Relaxed surfaces of NbMo (Pm-3m)

Miller indices refer to the conventional cell with roughly a = 3.2 Å. A slab's termination, or an adsorbate's site, needn't be the most stable one. Unless it was free, the lattice is the bulk crystal's, which may come from another functional.

A (110) slab (7 Mo and 7 Nb atoms), relaxed in r2SCAN:
14
Lattice="3.2189 0 0 0 4.5522 0 0 0 28.4367" pbc="T T F"
Nb 0 0 7.442
Mo 1.609 2.276 7.452
Mo 1.609 0 9.643
Nb 0 2.276 9.66
Nb 0 0 11.946
Mo 1.609 2.276 11.939
Mo 1.609 0 14.218
Nb 0 2.276 14.218
Nb 0 0 16.491
Mo 1.609 2.276 16.498
Mo 1.609 0 18.794
Nb 0 2.276 18.777
Nb 0 0 20.995
Mo 1.609 2.276 20.985

A (211) slab (12 Mo and 12 Nb atoms), relaxed in r2SCAN:
24
Lattice="4.5522 0 0 0 5.5753 0 0 0 29.2353" pbc="T T F"
Nb 0 5.508 7.549
Mo 0 2.745 7.58
Mo 2.276 0.923 8.69
Nb 2.276 3.71 8.703
Nb 0 1.874 10.01
Mo 0 4.665 9.992
Nb 2.276 0.001 11.339
Mo 2.276 2.791 11.331
Mo 0 0.933 12.647
Nb 0 3.72 12.643
Nb 2.276 1.865 13.968
Mo 2.276 4.651 13.963
Mo 0 2.783 15.272
Nb 0 5.569 15.267
Mo 2.276 0.926 16.588
Nb 2.276 3.713 16.592
Nb 0 1.857 17.896
Mo 0 4.643 17.904
Mo 2.276 2.768 19.244
Nb 2.276 5.56 19.225
Mo 0 0.935 20.545
Nb 0 3.724 20.533
Nb 2.276 1.925 21.686
Mo 2.276 4.689 21.655

A (111) slab (8 Mo and 8 Nb atoms), relaxed in r2SCAN with the first 6 atoms held:
16
Lattice="4.5522 0 0 2.2761 3.9424 0 0 0 28.7184" pbc="T T F"
Nb 4.552 2.628 12.036
Mo 0 0 12.965
Nb 2.276 1.314 13.895
Mo 4.552 2.628 14.824
Nb 0 0 15.753
Mo 2.276 1.314 16.682
Mo 0 0 7.676
Nb 2.276 1.314 8.39
Mo 4.552 2.628 9.143
Nb 0 0 10.18
Mo 2.276 1.314 11.071
Nb 4.552 2.628 17.627
Mo 0 0 18.558
Nb 2.276 1.314 19.509
Mo 4.552 2.628 20.316
Nb 0 0 21.096

A (210) slab (22 Mo and 22 Nb atoms), relaxed in r2SCAN:
44
Lattice="3.2189 0 0 0 14.3955 0 0 0 30.615" pbc="T T F"
Mo 1.609 13.817 7.633
Nb 0 1.424 8.171
Nb 0 8.778 8.273
Mo 1.609 10.743 8.827
Mo 1.609 3.567 8.862
Nb 0 5.657 9.508
Nb 0 12.967 9.546
Mo 1.609 7.917 10.207
Mo 1.609 0.738 10.3
Nb 0 2.878 11.013
Nb 0 10.077 11.018
Mo 1.609 5.025 11.656
Mo 1.609 12.229 11.717
Nb 0 7.191 12.403
Nb 0 14.376 12.452
Mo 1.609 9.346 13.148
Mo 1.609 2.159 13.169
Nb 0 4.33 13.859
Nb 0 11.506 13.886
Mo 1.609 6.48 14.57
Mo 1.609 13.666 14.584
Nb 0 1.44 15.308
Nb 0 8.637 15.308
Mo 1.609 3.608 16.031
Mo 1.609 10.794 16.045
Nb 0 5.769 16.729
Nb 0 12.944 16.756
Mo 1.609 0.72 17.446
Mo 1.609 7.928 17.467
Nb 0 2.899 18.163
Nb 0 10.084 18.212
Mo 1.609 5.046 18.898
Mo 1.609 12.249 18.959
Nb 0 0.001 19.602
Nb 0 7.198 19.597
Mo 1.609 2.141 20.315
Mo 1.609 9.358 20.408
Nb 0 4.307 21.069
Nb 0 11.618 21.107
Mo 1.609 6.531 21.788
Mo 1.609 13.707 21.753
Nb 0 8.496 22.342
Nb 0 1.455 22.444
Mo 1.609 3.458 22.982

A (221) slab (30 Mo and 30 Nb atoms), relaxed in r2SCAN:
60
Lattice="4.5522 0 0 0 13.6567 0 0 0 30.8746" pbc="T T F"
Mo 0 0.845 7.702
Nb 2.276 2.346 8.039
Nb 0 9.118 8.158
Mo 0 3.799 8.541
Mo 2.276 10.625 8.573
Nb 2.276 5.339 9.009
Nb 0 12.113 9.023
Mo 2.276 0.03 9.43
Mo 0 6.816 9.555
Nb 2.276 8.333 10.044
Nb 0 1.522 10.108
Mo 2.276 3.049 10.585
Mo 0 9.85 10.589
Nb 0 4.571 11.131
Nb 2.276 11.376 11.119
Mo 2.276 6.07 11.652
Mo 0 12.893 11.659
Nb 2.276 0.756 12.227
Nb 0 7.587 12.225
Mo 2.276 9.104 12.747
Mo 0 2.278 12.762
Nb 2.276 3.8 13.293
Nb 0 10.626 13.281
Mo 0 5.312 13.823
Mo 2.276 12.141 13.824
Nb 2.276 6.823 14.367
Nb 0 13.653 14.363
Mo 2.276 1.514 14.904
Mo 0 8.347 14.905
Nb 0 3.035 15.445
Nb 2.276 9.863 15.429
Mo 2.276 4.551 15.969
Mo 0 11.384 15.971
Nb 0 6.075 16.508
Nb 2.276 12.902 16.511
Mo 0 0.757 17.051
Mo 2.276 7.586 17.052
Nb 2.276 2.272 17.594
Nb 0 9.098 17.581
Mo 0 3.794 18.128
Mo 2.276 10.62 18.112
Nb 2.276 5.311 18.649
Nb 0 12.142 18.648
Mo 2.276 0.006 19.216
Mo 0 6.828 19.223
Nb 2.276 8.327 19.744
Nb 0 1.522 19.756
Mo 2.276 3.048 20.285
Mo 0 9.849 20.29
Nb 0 4.565 20.83
Nb 2.276 11.376 20.766
Mo 2.276 6.082 21.319
Mo 0 12.868 21.444
Nb 2.276 0.785 21.852
Nb 0 7.559 21.866
Mo 0 2.273 22.302
Mo 2.276 9.099 22.333
Nb 2.276 3.78 22.716
Nb 0 10.552 22.836
Mo 2.276 12.053 23.172

A (310) slab (15 Mo and 15 Nb atoms), relaxed in r2SCAN:
30
Lattice="3.2189 0 0 0 10.1791 0 0 0 29.0308" pbc="T T F"
Nb 0 0.12 7.574
Mo 1.609 5.127 7.605
Mo 1.609 1.98 8.403
Nb 0 7.045 8.376
Nb 0 4.068 9.411
Mo 1.609 9.174 9.376
Mo 1.609 6.11 10.432
Nb 0 1.011 10.48
Mo 1.609 3.045 11.473
Nb 0 8.134 11.461
Nb 0 5.075 12.469
Mo 1.609 10.162 12.476
Nb 0 2.038 13.519
Mo 1.609 7.122 13.495
Mo 1.609 4.072 14.515
Nb 0 9.161 14.515
Mo 1.609 1.022 15.536
Nb 0 6.106 15.512
Nb 0 3.068 16.561
Mo 1.609 8.16 16.554
Nb 0 0.009 17.57
Mo 1.609 5.099 17.558
Mo 1.609 2.034 18.599
Nb 0 7.133 18.551
Nb 0 4.075 19.62
Mo 1.609 9.148 19.655
Mo 1.609 6.163 20.628
Nb 0 1.098 20.655
Mo 1.609 3.016 21.426
Nb 0 8.023 21.457
